Relaxed surfaces of Mg6B2Li (P-6m2)

Miller indices refer to the conventional cell with roughly a = 3.1 Å, c = 38.1 Å. A slab's termination, or an adsorbate's site, needn't be the most stable one. Unless it was free, the lattice is the bulk crystal's, which may come from another functional.

A (0001) slab (4 B, 2 Li and 12 Mg atoms), relaxed in PBEsol with the first 12 atoms held:
18
Lattice="3.0943 0 0 -1.5471 2.6797 0 0 0 49.5818" pbc="T T F"
Mg 0 1.786 12.416
Mg 0 0 15.034
Mg 0 1.786 17.658
Mg 0 0 20.286
Mg 0 1.786 22.914
Mg 0 0 25.538
Mg 0 1.786 28.155
Mg 0 0 30.78
Mg 0 1.786 33.411
Li 0 0 36.048
B 1.547 0.893 37.48
B 0 1.786 37.477
Mg 0 1.786 7.151
Mg 0 0 9.808
Mg 0 0 39.221
B 1.547 0.893 40.984
B 0 1.786 40.985
Li 0 0 42.29
